Relaxed structures from a DFT study of interstitial C near the interface of SiO2 on 4H-SiC(11-20)

They can include metastable forms and reference structures, such as a clean host or a free molecule. Learned potentials proposed many of the starting structures, and made any amorphous part.

A periodic cell (C81H4O57Si106, charge +2), relaxed in r2SCAN:
248
Lattice="10.6618 0 0 0 10.0772 0 0.455 0.5969 26.1351" pbc="T T T"
C 8.105 2.124 0.513
Si 2.807 0.169 0.618
C 2.828 2.091 0.583
C 6.421 9.529 0.611
Si 8.122 0.222 0.704
Si 4.575 5.202 0.715
C 4.556 7.09 0.652
C 10.052 7.231 0.73
Si 6.348 7.634 0.654
Si 1.026 2.648 0.78
Si 6.331 2.734 0.763
C 0.937 4.542 0.779
C 6.339 4.606 0.81
Si 9.925 5.361 0.779
C 1.089 9.524 0.751
Si 1.178 7.679 0.879
Si 9.024 2.739 2.13
Si 0.129 0.18 2.218
Si 5.45 0.159 2.155
Si 3.703 2.679 2.182
C 3.688 4.562 2.236
C 7.273 7.116 2.214
Si 3.722 7.722 2.244
Si 9.049 7.779 2.224
C 3.677 9.626 2.191
C 9.017 9.667 2.22
C 5.466 2.046 2.253
C 0.122 2.064 2.266
C 9.03 4.629 2.264
Si 1.916 5.173 2.285
Si 7.252 5.232 2.302
C 1.985 7.042 2.365
Si 2.803 0.174 3.74
Si 8.13 0.201 3.748
C 2.798 2.066 3.738
C 8.137 2.094 3.717
C 6.36 9.622 3.72
Si 1.016 2.687 3.792
Si 6.355 2.689 3.775
C 1.02 4.568 3.818
C 6.352 4.578 3.81
Si 4.581 5.206 3.775
Si 9.914 5.219 3.8
C 4.614 7.105 3.771
C 9.918 7.121 3.777
Si 1.038 7.726 3.815
Si 6.381 7.738 3.755
C 1.03 9.615 3.76
Si 0.136 0.172 5.298
Si 5.467 0.171 5.274
C 0.131 2.062 5.326
C 5.467 2.064 5.313
Si 3.689 2.687 5.284
Si 9.021 2.697 5.284
C 3.691 4.577 5.317
C 9.021 4.584 5.332
Si 1.917 5.207 5.333
Si 7.246 5.212 5.328
C 1.925 7.102 5.345
C 7.255 7.108 5.306
Si 3.702 7.728 5.299
Si 9.025 7.738 5.304
C 3.692 9.616 5.288
C 9.016 9.629 5.294
Si 2.801 0.168 6.825
Si 8.129 0.174 6.826
C 2.799 2.063 6.833
C 8.13 2.068 6.838
Si 6.353 2.688 6.845
Si 4.582 5.207 6.847
C 4.587 7.101 6.841
C 9.916 7.107 6.85
Si 6.36 7.729 6.832
C 1.024 9.616 6.846
C 6.354 9.617 6.828
Si 1.022 2.687 6.853
C 1.025 4.575 6.876
C 6.356 4.577 6.868
Si 9.913 5.211 6.856
Si 1.03 7.728 6.858
C 5.463 2.062 8.394
C 10.791 2.063 8.406
Si 3.686 2.683 8.366
Si 9.017 2.688 8.376
C 3.692 4.571 8.395
C 9.023 4.576 8.404
Si 1.918 5.205 8.398
Si 7.247 5.209 8.391
C 1.92 7.1 8.4
C 7.251 7.102 8.38
Si 3.696 7.723 8.366
Si 9.024 7.729 8.371
C 3.687 9.611 8.374
C 9.016 9.617 8.375
Si 5.462 10.245 8.363
Si 10.793 10.246 8.374
C 2.793 2.053 9.908
C 8.123 2.062 9.931
Si 1.021 2.684 9.934
Si 6.347 2.685 9.928
C 6.361 4.573 9.945
Si 4.584 5.2 9.921
Si 9.919 5.207 9.922
C 4.59 7.093 9.904
C 9.921 7.1 9.918
Si 1.033 7.723 9.92
Si 6.362 7.725 9.901
C 1.016 9.614 9.925
C 6.347 9.614 9.916
Si 2.795 10.237 9.903
Si 8.122 10.243 9.898
C 1.029 4.571 9.957
Si 3.677 2.671 11.427
C 7.273 7.101 11.447
Si 3.704 7.706 11.422
Si 9.04 7.73 11.43
C 9.005 9.619 11.448
Si 5.442 10.246 11.442
Si 10.784 10.244 11.448
C 5.453 2.062 11.486
C 10.776 2.07 11.512
Si 9.007 2.685 11.453
C 3.697 4.553 11.475
C 9.028 4.569 11.486
Si 1.934 5.202 11.477
Si 7.247 5.207 11.467
C 1.929 7.09 11.464
C 3.68 9.595 11.453
C 2.748 2.02 12.923
C 4.638 7.031 12.915
Si 6.369 7.739 12.944
C 8.091 2.056 13.017
Si 1.045 2.711 13.023
Si 6.323 2.684 13.037
C 6.377 4.567 13.045
Si 4.59 5.155 13.009
Si 9.952 5.22 12.968
C 9.945 7.097 12.992
Si 1.079 7.716 13.001
C 1.01 9.588 12.989
C 6.298 9.629 12.99
Si 2.777 10.215 12.979
Si 8.069 10.233 12.956
C 1.076 4.608 13.086
Si 3.578 2.579 14.444
Si 8.998 2.709 14.446
Si 3.851 7.668 14.415
Si 8.984 7.744 14.445
C 8.979 9.573 14.431
Si 10.706 10.165 14.444
C 10.737 1.991 14.527
Si 7.241 5.311 14.522
C 7.252 7.163 14.508
C 3.711 9.51 14.49
C 5.365 2.034 14.571
C 3.723 4.483 14.612
C 9.01 4.585 14.59
Si 2.006 5.3 14.628
C 2.054 7.183 14.563
Si 5.443 10.215 14.582
H 8.47 9.904 15.342
H 2.909 2.067 15.655
Si 10.056 5.458 15.797
O 9.748 7.035 15.784
O 4.755 7.265 15.756
O 3.035 9.484 15.815
O 6.207 9.472 15.844
O 5.529 2.703 15.872
O 0.925 4.993 15.9
O 6.429 5.028 15.911
O 0.538 9.495 15.861
O 8.517 2.189 16.02
O 0.481 2.269 15.987
Si 4.983 4.275 16.014
Si 6.288 7.826 15.987
Si 1.767 8.414 15.971
Si 9.838 2.142 16.89
O 1.6 7.599 17.349
O 4.319 4.606 17.431
O 6.965 7.486 17.432
C 9.558 5.355 17.744
O 9.819 2.414 18.405
O 9.291 5.487 18.819
Si 7.144 8.157 18.922
O 8.607 8.894 18.94
Si 4.531 4.285 18.997
Si 1.732 7.799 18.953
O 5.837 9.091 19.108
O 3.309 8.039 19.182
O 3.996 2.813 19.287
O 6.108 4.341 19.334
O 0.621 8.927 19.329
O 3.652 10.435 19.594
O 1.388 6.472 19.826
Si 4.389 9.046 19.84
O 3.734 5.335 19.897
Si 9.333 2.204 20.006
Si 9.829 9.219 19.988
O 7.779 2.519 20.098
O 7.198 7.116 20.142
Si 3.285 1.751 20.248
O 9.709 0.708 20.329
O 1.693 2.041 20.251
Si 6.842 3.727 20.646
O 10.176 3.256 20.85
Si 2.468 5.73 20.815
O 7.72 4.893 21.309
Si 1.03 3 21.377
O 1.763 4.43 21.436
O 9.713 8.462 21.383
O 4.601 8.675 21.389
Si 7.164 6.38 21.597
O 5.785 3.234 21.721
O 3.709 1.775 21.797
O 3.009 6.672 22.008
O 5.643 6.383 22.145
Si 4.409 7.41 22.387
Si 4.988 2.206 22.675
O 8.123 7.021 22.716
O 1.051 2.286 22.823
Si 8.987 8.38 22.831
O 5.899 0.93 22.978
O 7.986 9.603 23.113
Si 7.189 0.679 23.928
O 8.071 2.045 23.91
O 4.423 7.929 23.902
O 4.529 2.924 24.025
O 10.047 3.764 24.034
O 10.143 8.298 23.955
Si 0.863 3.136 24.196
O 2.223 4.032 24.35
O 7.598 4.577 24.421
Si 8.645 3.314 24.744
Si 3.641 3.681 25.13
Si 3.968 8.368 25.382
Si 10.308 8.992 25.405
O 6.475 10.482 25.378
O 4.322 5.109 25.526
Si 7.774 5.801 25.504
O 7.458 7.426 25.455
O 0.972 9.969 25.523
O 3.878 10.007 25.476
O 9.148 10.123 25.511
O 0.754 2.458 25.658
H 6.014 2.894 25.733
O 9.385 5.648 25.675
O 2.481 7.754 25.695
H 1.922 5.536 26.046

A periodic cell (C81H4O57Si106, charge +2), relaxed in r2SCAN:
248
Lattice="10.6618 0 0 0 10.0772 0 0.455 0.5969 26.1351" pbc="T T T"
C 8.102 2.114 0.513
Si 2.803 0.158 0.615
C 2.825 2.08 0.582
C 6.418 9.519 0.609
Si 8.118 0.211 0.703
Si 4.572 5.191 0.714
C 4.553 7.08 0.652
C 10.049 7.22 0.732
Si 6.344 7.624 0.653
C 1.086 9.514 0.749
Si 1.023 2.637 0.777
Si 6.328 2.724 0.762
C 0.934 4.531 0.777
C 6.336 4.595 0.809
Si 9.921 5.351 0.778
Si 1.175 7.668 0.88
Si 9.021 2.729 2.129
Si 5.447 0.149 2.154
Si 0.126 0.171 2.217
Si 3.7 2.669 2.18
C 3.685 4.552 2.236
C 7.269 7.107 2.214
Si 3.718 7.713 2.243
Si 9.045 7.77 2.225
C 3.674 9.616 2.19
C 9.014 9.657 2.219
C 5.462 2.037 2.253
C 0.119 2.054 2.264
C 9.027 4.619 2.264
Si 1.912 5.163 2.284
Si 7.249 5.223 2.301
C 1.982 7.033 2.365
Si 2.8 0.165 3.739
Si 8.127 0.193 3.747
C 2.795 2.057 3.737
C 8.134 2.086 3.716
C 6.357 9.614 3.719
Si 1.013 2.679 3.79
Si 6.352 2.68 3.775
C 1.017 4.56 3.817
C 6.349 4.57 3.81
Si 4.578 5.198 3.775
Si 9.91 5.211 3.799
C 4.611 7.097 3.771
C 9.914 7.112 3.778
Si 1.035 7.717 3.815
Si 6.378 7.73 3.755
C 1.027 9.606 3.759
Si 0.133 0.164 5.297
Si 5.464 0.163 5.273
C 0.129 2.054 5.325
C 5.464 2.056 5.313
Si 3.686 2.68 5.284
Si 9.018 2.69 5.283
C 3.688 4.569 5.317
C 9.018 4.576 5.332
Si 1.914 5.2 5.332
Si 7.242 5.205 5.328
C 1.921 7.094 5.345
C 7.252 7.101 5.306
Si 3.698 7.72 5.299
Si 9.022 7.73 5.305
C 3.689 9.609 5.288
C 9.013 9.621 5.294
Si 2.798 0.162 6.824
Si 8.126 0.168 6.826
C 2.796 2.056 6.833
C 8.127 2.062 6.838
Si 6.35 2.682 6.845
Si 4.579 5.2 6.846
C 4.583 7.095 6.841
Si 6.357 7.723 6.832
C 1.021 9.609 6.845
C 6.351 9.61 6.828
Si 1.02 2.68 6.853
C 1.022 4.568 6.875
C 6.353 4.57 6.868
Si 9.91 5.205 6.856
C 9.913 7.1 6.85
Si 1.027 7.721 6.858
C 5.46 2.057 8.394
C 10.789 2.057 8.406
Si 3.683 2.678 8.365
Si 9.014 2.683 8.376
C 3.689 4.566 8.395
C 9.02 4.57 8.403
Si 1.916 5.2 8.398
Si 7.244 5.203 8.39
C 1.917 7.094 8.4
C 7.248 7.097 8.38
Si 3.693 7.717 8.366
Si 9.021 7.723 8.371
C 3.684 9.605 8.374
C 9.013 9.611 8.375
Si 5.46 10.239 8.363
Si 10.79 10.24 8.373
C 2.79 2.048 9.908
C 8.12 2.057 9.931
Si 1.018 2.679 9.934
Si 6.344 2.68 9.928
C 6.359 4.568 9.945
Si 4.582 5.196 9.921
Si 9.916 5.202 9.92
C 4.587 7.088 9.904
C 9.918 7.095 9.918
Si 1.03 7.719 9.92
Si 6.359 7.721 9.901
C 1.013 9.61 9.925
C 6.344 9.61 9.916
Si 2.792 10.232 9.902
Si 8.12 10.239 9.898
C 1.026 4.566 9.957
Si 3.675 2.667 11.427
C 7.27 7.097 11.448
Si 3.702 7.702 11.423
Si 9.037 7.726 11.431
C 9.003 9.615 11.449
Si 5.44 10.243 11.442
Si 10.782 10.241 11.448
C 5.451 2.059 11.486
C 10.773 2.067 11.513
Si 9.004 2.68 11.454
C 3.694 4.549 11.475
C 9.025 4.565 11.485
Si 1.932 5.199 11.476
Si 7.244 5.203 11.467
C 1.927 7.087 11.465
C 3.678 9.591 11.453
C 2.745 2.017 12.922
C 4.636 7.027 12.916
Si 6.367 7.736 12.945
C 8.09 2.053 13.019
Si 1.042 2.708 13.024
Si 6.321 2.682 13.038
C 6.375 4.565 13.046
Si 4.588 5.152 13.009
Si 9.951 5.219 12.962
C 9.942 7.095 12.995
Si 1.076 7.714 13.002
C 1.008 9.586 12.989
C 6.297 9.626 12.99
Si 2.774 10.212 12.978
Si 8.067 10.23 12.957
C 1.073 4.606 13.086
Si 3.575 2.575 14.444
Si 8.996 2.706 14.45
Si 3.849 7.667 14.415
C 8.977 9.57 14.433
Si 10.704 10.165 14.444
C 10.735 1.991 14.529
Si 7.235 5.311 14.526
C 7.249 7.162 14.511
Si 8.982 7.741 14.451
C 3.709 9.509 14.488
C 5.362 2.032 14.57
C 3.72 4.48 14.612
C 9.005 4.583 14.59
Si 2.007 5.299 14.626
C 2.051 7.182 14.565
Si 5.441 10.213 14.581
H 8.467 9.903 15.342
H 2.905 2.065 15.655
Si 10.068 5.467 15.756
O 9.742 7.027 15.794
O 4.752 7.266 15.758
O 3.033 9.487 15.811
O 6.204 9.472 15.844
O 5.526 2.7 15.872
O 0.923 4.993 15.9
O 6.419 5.028 15.911
O 0.535 9.496 15.861
O 8.514 2.191 16.021
O 0.475 2.268 15.991
Si 4.979 4.271 16.015
Si 6.285 7.827 15.992
Si 1.766 8.417 15.972
Si 9.833 2.118 16.894
O 4.311 4.596 17.432
O 6.959 7.492 17.438
O 1.602 7.609 17.351
O 9.609 5.2 17.705
O 9.82 2.275 18.42
C 9.468 5.642 18.754
Si 7.136 8.157 18.93
Si 4.527 4.267 18.996
Si 1.73 7.797 18.956
O 8.601 8.893 18.96
O 5.831 9.096 19.114
O 3.309 8.022 19.192
O 4 2.789 19.28
O 6.105 4.323 19.328
O 0.616 8.918 19.346
O 3.634 10.417 19.608
O 1.386 6.458 19.813
Si 4.386 9.035 19.848
O 3.727 5.308 19.903
Si 9.324 2.154 20.018
Si 9.825 9.195 20.016
O 7.774 2.495 20.093
O 7.172 7.113 20.149
O 1.691 2.037 20.249
Si 3.281 1.741 20.251
O 9.694 0.672 20.416
Si 6.843 3.709 20.638
O 10.167 3.241 20.822
Si 2.46 5.717 20.812
O 7.721 4.881 21.292
Si 1.017 2.993 21.369
O 1.74 4.427 21.435
O 9.71 8.404 21.392
O 4.605 8.658 21.395
Si 7.153 6.363 21.596
O 5.791 3.222 21.721
O 3.707 1.773 21.799
O 2.999 6.663 22.003
O 5.631 6.354 22.145
Si 4.404 7.39 22.388
Si 4.991 2.197 22.675
O 8.101 6.999 22.729
O 1.037 2.279 22.815
Si 8.977 8.351 22.838
O 5.899 0.918 22.976
O 7.986 9.585 23.111
Si 7.19 0.664 23.925
O 8.072 2.03 23.91
O 4.418 7.909 23.903
O 4.533 2.914 24.026
O 10.043 3.756 24.034
O 10.133 8.274 23.963
Si 0.859 3.126 24.192
O 2.222 4.017 24.344
O 7.595 4.563 24.421
Si 8.642 3.302 24.744
Si 3.64 3.669 25.128
Si 3.964 8.356 25.382
Si 10.303 8.979 25.407
O 6.473 10.47 25.376
O 4.319 5.099 25.525
Si 7.77 5.79 25.503
O 7.454 7.416 25.456
O 0.967 9.956 25.522
O 3.875 9.994 25.474
O 9.144 10.112 25.511
O 0.752 2.447 25.654
H 6.011 2.881 25.734
O 9.381 5.639 25.675
O 2.477 7.742 25.695
H 1.918 5.525 26.043

A periodic cell (C81H4O57Si106, charge +3, net moment 1 μB), relaxed in r2SCAN:
248
Lattice="10.6618 0 0 0 10.0772 0 0.455 0.5969 26.1351" pbc="T T T"
C 8.092 2.123 0.504
Si 2.824 0.198 0.589
C 2.821 2.103 0.565
C 4.537 7.092 0.639
Si 6.333 7.63 0.643
C 6.419 9.524 0.59
Si 8.111 0.232 0.698
Si 1.014 2.64 0.739
Si 6.317 2.735 0.743
Si 4.562 5.2 0.693
C 10.026 7.224 0.737
C 1.067 9.56 0.697
C 0.92 4.54 0.76
C 6.325 4.607 0.792
Si 9.898 5.339 0.769
Si 1.141 7.614 0.877
Si 5.444 0.165 2.141
Si 9.002 2.729 2.114
C 0.118 2.049 2.238
C 5.453 2.052 2.241
Si 3.691 2.686 2.169
C 3.674 4.573 2.222
C 7.253 7.112 2.21
Si 3.718 7.73 2.229
Si 9.017 7.773 2.238
C 3.662 9.631 2.171
C 8.999 9.66 2.219
Si 0.093 0.165 2.256
C 9.015 4.62 2.256
Si 1.899 5.165 2.269
Si 7.231 5.227 2.288
C 1.972 7.06 2.363
Si 2.797 0.183 3.733
C 2.788 2.074 3.726
C 8.126 2.096 3.707
C 6.343 9.625 3.709
Si 8.111 0.206 3.755
Si 1.01 2.687 3.78
Si 6.34 2.694 3.767
C 1.005 4.574 3.802
C 6.337 4.582 3.799
Si 4.566 5.214 3.767
Si 9.896 5.218 3.795
C 4.596 7.113 3.761
C 9.902 7.122 3.774
Si 1.02 7.728 3.825
Si 6.364 7.741 3.753
C 1.02 9.616 3.757
Si 0.121 0.182 5.306
Si 5.454 0.18 5.273
C 0.12 2.072 5.314
C 5.456 2.071 5.304
Si 3.678 2.697 5.28
Si 9.007 2.706 5.279
C 3.678 4.587 5.307
C 9.007 4.591 5.323
Si 1.905 5.214 5.328
Si 7.23 5.221 5.322
C 1.911 7.109 5.34
C 7.24 7.116 5.3
Si 3.689 7.737 5.297
Si 9.009 7.744 5.309
C 3.678 9.626 5.279
C 9.003 9.636 5.29
Si 2.79 0.182 6.825
Si 8.117 0.187 6.832
C 2.788 2.076 6.825
C 8.118 2.08 6.831
Si 6.342 2.702 6.841
Si 4.569 5.221 6.842
C 4.574 7.115 6.834
C 9.903 7.119 6.845
Si 6.347 7.742 6.832
C 1.012 9.629 6.843
C 6.342 9.629 6.823
Si 1.011 2.701 6.851
C 1.013 4.588 6.866
C 6.343 4.589 6.859
Si 9.901 5.224 6.851
Si 1.018 7.74 6.861
C 5.45 2.078 8.388
C 10.78 2.081 8.401
Si 3.673 2.702 8.362
Si 9.007 2.707 8.373
C 3.681 4.59 8.386
C 9.011 4.593 8.393
Si 1.907 5.224 8.395
Si 7.237 5.227 8.383
C 1.91 7.119 8.395
C 7.24 7.119 8.374
Si 3.685 7.741 8.366
Si 9.014 7.746 8.375
C 3.677 9.629 8.37
C 9.006 9.634 8.373
Si 5.451 10.26 8.366
Si 10.782 10.265 8.38
C 2.778 2.075 9.9
C 8.112 2.083 9.926
Si 1.005 2.71 9.937
Si 6.339 2.708 9.918
C 1.02 4.595 9.947
C 6.35 4.593 9.934
Si 4.574 5.225 9.915
Si 9.91 5.231 9.915
C 4.581 7.116 9.899
C 9.913 7.122 9.914
Si 1.024 7.748 9.923
Si 6.355 7.745 9.903
C 1.006 9.639 9.927
C 6.339 9.634 9.915
Si 2.784 10.259 9.906
Si 8.115 10.264 9.906
Si 3.659 2.703 11.418
C 7.27 7.123 11.442
Si 3.696 7.733 11.424
Si 9.041 7.756 11.44
C 9 9.645 11.449
Si 5.435 10.264 11.446
C 5.434 2.082 11.479
C 10.765 2.1 11.518
Si 8.995 2.714 11.453
C 3.688 4.582 11.465
C 9.023 4.597 11.468
Si 1.923 5.234 11.473
Si 7.248 5.231 11.453
C 1.922 7.123 11.462
C 3.672 9.622 11.455
Si 10.778 10.275 11.463
C 2.736 2.055 12.915
C 4.639 7.063 12.91
Si 6.377 7.755 12.95
C 8.07 2.075 13.018
Si 6.321 2.716 12.998
C 6.365 4.587 13.028
Si 4.587 5.186 12.998
Si 9.948 5.26 12.962
C 9.945 7.137 12.992
Si 1.072 7.763 13.007
C 0.999 9.638 13.005
C 6.302 9.648 12.988
Si 2.765 10.252 12.983
Si 8.079 10.252 12.973
Si 1.016 2.751 13.052
C 1.075 4.646 13.067
Si 3.538 2.632 14.433
Si 3.865 7.692 14.422
Si 8.977 2.753 14.458
C 9.023 4.632 14.517
Si 7.266 5.328 14.5
C 7.255 7.179 14.507
Si 9 7.76 14.483
C 3.711 9.559 14.505
C 8.979 9.6 14.453
Si 10.699 10.227 14.493
C 5.35 2.041 14.619
C 10.718 2.05 14.576
C 3.723 4.518 14.602
Si 1.996 5.35 14.612
C 2.07 7.234 14.55
Si 5.482 10.211 14.591
H 8.486 9.953 15.366
H 2.884 2.102 15.646
Si 10.041 5.444 15.829
O 9.743 7.031 15.805
O 4.763 7.272 15.755
O 3.06 9.514 15.809
O 5.517 2.703 15.851
O 6.443 4.994 15.876
O 0.946 5.052 15.86
O 0.561 9.516 15.864
O 6.214 9.469 15.856
O 8.46 2.326 15.999
O 0.375 2.39 16.009
Si 4.972 4.321 16.008
Si 6.305 7.822 16.005
Si 1.773 8.443 15.984
Si 9.731 2.538 16.982
O 4.333 4.596 17.435
O 6.972 7.457 17.435
O 1.633 7.628 17.352
C 9.518 4.508 17.47
O 9.719 1.878 18.399
O 9.1 4.919 18.483
Si 7.172 8.092 18.943
Si 4.544 4.256 19.007
Si 1.732 7.784 18.965
O 8.621 8.836 18.99
O 5.862 9.026 19.125
O 3.312 8.014 19.203
O 3.967 2.796 19.273
O 6.123 4.279 19.329
O 0.634 8.905 19.386
O 3.727 10.411 19.599
O 1.397 6.435 19.804
Si 4.415 8.999 19.848
O 3.761 5.313 19.908
Si 9.303 2.022 19.989
Si 9.835 9.147 20.045
O 7.76 2.417 20.121
Si 3.29 1.711 20.234
O 1.694 1.946 20.231
O 7.188 7.05 20.167
O 9.655 0.585 20.57
Si 6.868 3.662 20.635
O 10.166 3.158 20.724
Si 2.46 5.683 20.791
Si 0.999 2.942 21.299
O 7.728 4.826 21.331
O 1.744 4.368 21.376
O 9.721 8.3 21.403
O 4.608 8.617 21.402
Si 7.155 6.307 21.609
O 5.785 3.207 21.714
O 3.692 1.758 21.795
O 2.993 6.605 22.015
O 5.633 6.313 22.17
Si 4.397 7.342 22.375
Si 4.981 2.183 22.649
O 1.009 2.277 22.783
O 8.078 6.96 22.77
Si 8.969 8.304 22.826
O 5.887 0.899 22.963
O 7.999 9.554 23.134
Si 7.181 0.649 23.892
O 8.068 2.013 23.906
O 4.394 7.883 23.897
O 4.53 2.894 24.019
O 10.034 3.771 24.034
O 10.127 8.249 23.975
Si 0.852 3.133 24.142
O 2.212 4.028 24.325
O 7.58 4.556 24.419
Si 8.631 3.297 24.715
Si 3.636 3.681 25.088
Si 3.959 8.359 25.358
Si 10.252 8.94 25.408
O 6.474 10.462 25.36
O 4.306 5.109 25.508
Si 7.757 5.799 25.476
O 7.452 7.43 25.455
O 3.851 9.999 25.458
O 9.196 10.15 25.52
O 0.761 2.441 25.614
O 0.979 9.943 25.565
H 6.003 2.878 25.72
O 9.369 5.664 25.658
O 2.45 7.771 25.688
H 1.898 5.524 26.017

A periodic cell (C81H4O57Si106, charge +2), relaxed in r2SCAN:
248
Lattice="10.6618 0 0 0 10.0772 0 0.455 0.5969 26.1351" pbc="T T T"
C 8.105 2.115 0.513
Si 2.806 0.159 0.606
C 2.827 2.081 0.571
C 6.419 9.522 0.606
Si 8.12 0.214 0.701
Si 4.571 5.192 0.711
C 4.554 7.08 0.655
C 10.052 7.222 0.739
Si 6.344 7.626 0.653
C 1.089 9.515 0.745
Si 1.022 2.634 0.752
Si 6.331 2.726 0.76
C 0.934 4.53 0.766
C 6.336 4.597 0.809
Si 9.922 5.353 0.774
Si 1.178 7.67 0.879
Si 5.449 0.153 2.15
Si 9.024 2.732 2.123
Si 0.128 0.173 2.211
Si 3.7 2.671 2.172
C 3.686 4.554 2.235
C 7.272 7.11 2.216
Si 3.72 7.715 2.241
Si 9.048 7.773 2.225
C 3.676 9.619 2.187
C 9.016 9.66 2.22
C 5.464 2.04 2.253
C 0.123 2.057 2.251
C 9.029 4.622 2.263
Si 1.913 5.164 2.276
Si 7.251 5.226 2.297
C 1.985 7.034 2.366
Si 2.803 0.169 3.734
Si 8.13 0.198 3.744
C 2.798 2.061 3.734
C 8.138 2.09 3.715
C 6.36 9.618 3.718
Si 1.016 2.682 3.78
Si 6.355 2.684 3.771
C 1.02 4.563 3.814
C 6.352 4.574 3.81
Si 4.581 5.201 3.772
Si 9.913 5.215 3.796
C 4.614 7.101 3.772
C 9.918 7.116 3.781
Si 1.038 7.721 3.812
Si 6.381 7.734 3.753
C 1.03 9.61 3.757
Si 0.137 0.17 5.293
Si 5.467 0.169 5.27
C 0.133 2.06 5.321
C 5.468 2.062 5.313
Si 3.69 2.685 5.279
Si 9.022 2.695 5.278
C 3.692 4.575 5.317
C 9.023 4.582 5.333
Si 1.918 5.204 5.328
Si 7.247 5.21 5.326
C 1.925 7.099 5.346
C 7.256 7.106 5.309
Si 3.703 7.726 5.297
Si 9.026 7.736 5.304
C 3.692 9.614 5.287
C 9.017 9.626 5.293
Si 2.803 0.169 6.821
Si 8.13 0.176 6.82
C 2.801 2.063 6.833
C 8.132 2.069 6.835
Si 1.024 2.687 6.849
Si 6.354 2.689 6.842
Si 4.584 5.207 6.846
C 4.588 7.101 6.845
Si 6.361 7.73 6.831
C 1.025 9.616 6.846
C 6.355 9.618 6.828
C 1.028 4.575 6.876
C 6.359 4.578 6.871
Si 9.916 5.21 6.855
C 9.919 7.106 6.855
Si 1.034 7.729 6.858
C 5.465 2.066 8.395
C 10.794 2.066 8.406
Si 3.687 2.686 8.365
Si 9.02 2.692 8.37
C 3.697 4.574 8.399
C 9.028 4.58 8.407
Si 1.922 5.206 8.399
Si 7.252 5.209 8.392
C 1.924 7.102 8.405
C 7.255 7.105 8.386
Si 3.699 7.726 8.367
Si 9.026 7.733 8.368
C 3.688 9.613 8.375
C 9.019 9.619 8.372
Si 5.462 10.249 8.36
Si 10.796 10.25 8.371
C 2.793 2.058 9.909
C 8.126 2.07 9.925
Si 1.022 2.687 9.938
Si 6.348 2.69 9.927
Si 4.589 5.202 9.925
Si 9.927 5.204 9.929
C 4.594 7.097 9.911
C 9.934 7.1 9.925
Si 1.045 7.73 9.924
Si 6.362 7.733 9.898
C 1.017 9.619 9.928
C 6.348 9.621 9.918
Si 2.795 10.243 9.901
Si 8.123 10.254 9.884
C 1.037 4.574 9.961
C 6.368 4.579 9.952
Si 3.672 2.678 11.431
Si 9.012 2.699 11.446
Si 3.71 7.714 11.427
Si 9.035 7.746 11.403
C 9.006 9.626 11.438
Si 5.432 10.256 11.437
C 5.447 2.07 11.484
C 10.777 2.076 11.518
C 3.707 4.562 11.483
C 9.045 4.585 11.497
Si 1.939 5.201 11.486
Si 7.262 5.205 11.475
C 1.936 7.094 11.476
C 7.28 7.107 11.457
C 3.676 9.601 11.455
Si 10.791 10.256 11.451
C 2.745 2.03 12.928
C 4.648 7.037 12.933
Si 6.358 7.752 12.935
Si 8.043 10.278 12.908
C 8.074 2.074 12.979
Si 6.316 2.697 13.033
Si 4.606 5.157 13.021
Si 9.962 5.199 13.015
C 9.977 7.089 13.03
Si 1.111 7.735 13.018
C 1.007 9.598 12.997
C 6.289 9.635 12.991
Si 2.775 10.229 12.982
Si 1.031 2.705 13.056
C 1.086 4.612 13.093
C 6.398 4.581 13.058
Si 8.867 7.871 14.2
Si 3.864 7.684 14.436
C 8.953 9.632 14.398
Si 3.574 2.597 14.451
Si 8.967 2.644 14.455
C 3.705 9.525 14.498
Si 10.703 10.181 14.465
C 10.723 1.982 14.563
C 5.363 2.051 14.572
C 3.741 4.499 14.609
C 9.056 4.578 14.586
Si 2.025 5.31 14.618
Si 7.285 5.281 14.553
C 2.075 7.186 14.572
C 7.281 7.153 14.559
Si 5.437 10.238 14.591
H 8.422 9.939 15.303
H 2.887 2.097 15.659
O 4.776 7.296 15.777
O 0.454 9.355 15.825
O 2.99 9.518 15.804
O 6.219 9.498 15.84
O 8.446 2.117 15.944
O 5.525 2.715 15.871
O 1.018 5.003 15.906
O 6.434 5.044 15.919
O 0.334 2.319 15.995
Si 4.989 4.286 16.026
Si 6.3 7.864 16.034
Si 1.767 8.403 15.982
Si 10.108 4.832 16.06
Si 9.662 2.391 17
C 9.733 6.337 17.347
O 9.642 4.001 17.357
O 4.323 4.618 17.436
O 1.567 7.62 17.373
O 7.017 7.549 17.455
O 9.638 1.651 18.384
O 9.616 6.7 18.395
Si 4.528 4.301 19.01
Si 1.697 7.845 18.992
Si 7.144 8.191 18.984
O 8.552 9.003 19.066
O 5.807 9.073 19.119
O 3.274 8.088 19.177
O 3.968 2.841 19.305
O 6.104 4.335 19.336
O 0.578 8.96 19.374
O 3.708 10.461 19.635
O 3.723 5.369 19.883
O 1.376 6.512 19.852
Si 4.375 9.045 19.869
Si 9.29 2.023 19.955
O 7.753 2.451 20.074
Si 9.808 9.233 20.108
O 1.693 1.98 20.237
O 7.189 7.11 20.166
Si 3.287 1.766 20.273
O 10.167 3.206 20.601
Si 6.871 3.69 20.619
O 9.668 0.652 20.686
Si 2.443 5.72 20.807
Si 0.961 2.982 21.276
O 7.743 4.864 21.285
O 1.715 4.405 21.36
O 9.71 8.315 21.411
O 4.58 8.627 21.405
Si 7.16 6.334 21.602
O 5.812 3.223 21.715
O 3.7 1.81 21.825
O 2.994 6.616 22.035
O 5.63 6.327 22.138
Si 4.4 7.352 22.394
Si 5.01 2.21 22.672
O 0.961 2.315 22.753
O 8.078 6.968 22.764
Si 8.969 8.313 22.854
O 5.904 0.917 22.97
O 7.984 9.556 23.125
Si 7.194 0.654 23.916
O 8.081 2.019 23.914
O 4.426 7.884 23.909
O 4.572 2.925 24.035
O 10.035 3.781 24.041
O 10.127 8.251 23.98
Si 0.85 3.134 24.149
O 2.233 4 24.308
O 7.586 4.556 24.428
Si 8.641 3.299 24.738
Si 3.644 3.669 25.112
Si 3.967 8.349 25.378
Si 10.304 8.974 25.409
O 6.475 10.469 25.373
O 4.309 5.103 25.527
Si 7.766 5.792 25.497
O 7.45 7.417 25.459
O 0.97 9.95 25.52
O 3.877 9.988 25.47
O 9.15 10.11 25.516
O 0.76 2.45 25.62
H 6.014 2.877 25.737
O 9.375 5.649 25.676
O 2.479 7.739 25.698
H 1.917 5.528 26.032
